Relaxed crystal structures

Sr2CuFeO6 (P4/mmm), relaxed in r2SCAN:
{"group": "P4/mmm", "cell": {"a": 3.811, "c": 7.67}, "sites": [["Sr", "2g", 0, 0, 0.2425], ["Cu", "1c", 0.5, 0.5, 0], ["Fe", "1d", 0.5, 0.5, 0.5], ["O", "2e", 0, 0.5, 0.5], ["O", "2f", 0, 0.5, 0], ["O", "2h", 0.5, 0.5, 0.2591]]}

FeO2 (P-31m), relaxed in r2SCAN:
{"group": "P-31m", "cell": {"a": 4.727, "c": 4.267}, "sites": [["Fe", "1a", 0, 0, 0], ["Fe", "2d", "1/3", "2/3", 0.5], ["O", "6k", 0.351, 0, 0.2643]]}

CuFe2O6 (P312), relaxed in r2SCAN:
{"group": "P312", "cell": {"a": 4.761, "c": 4.207}, "sites": [["Fe", "1a", 0, 0, 0], ["Cu", "1d", "1/3", "2/3", 0.5], ["Fe", "1f", "2/3", "1/3", 0.5], ["O", "6l", 0.3431, 0.0134, 0.2543]]}

Fe3O5 (C2/m), relaxed in r2SCAN:
{"group": "C2/m", "cell": {"a": 10.214, "b": 2.881, "c": 7.342, "beta": 123.58}, "sites": [["Fe", "2a", 0, 0, 0], ["Fe", "4i", 0.5994, 0, 0.4205], ["O", "2c", 0, 0, 0.5], ["O", "4i", 0.5692, 0, 0.91], ["O", "4i", 0.1838, 0, 0.3229]]}

FeO2 (R3), relaxed in r2SCAN:
{"group": "R3", "cell": {"a": 4.778, "c": 13.565}, "sites": [["Fe", "3a", 0, 0, 0.637], ["Fe", "3a", 0, 0, 0.1511], ["Fe", "3a", 0, 0, 0.835], ["O", "9b", 0.3268, 0.0095, 0.2344], ["O", "9b", 0.6812, 0.958, 0.7494]]}

SrFe3O6 (C2/m), relaxed in r2SCAN:
{"group": "C2/m", "cell": {"a": 5.211, "b": 8.738, "c": 6.214, "beta": 107.64}, "sites": [["Sr", "2c", 0, 0, 0.5], ["Fe", "2b", 0, 0.5, 0], ["Fe", "4g", 0, 0.1626, 0], ["O", "4i", 0.2161, 0, 0.1893], ["O", "8j", 0.2174, 0.3449, 0.1668]]}

FeO2 (P-31m), relaxed in r2SCAN+U:
{"group": "P-31m", "cell": {"a": 4.834, "c": 4.322}, "sites": [["Fe", "1a", 0, 0, 0], ["Fe", "2d", "1/3", "2/3", 0.5], ["O", "6k", 0.3499, 0, 0.2613]]}
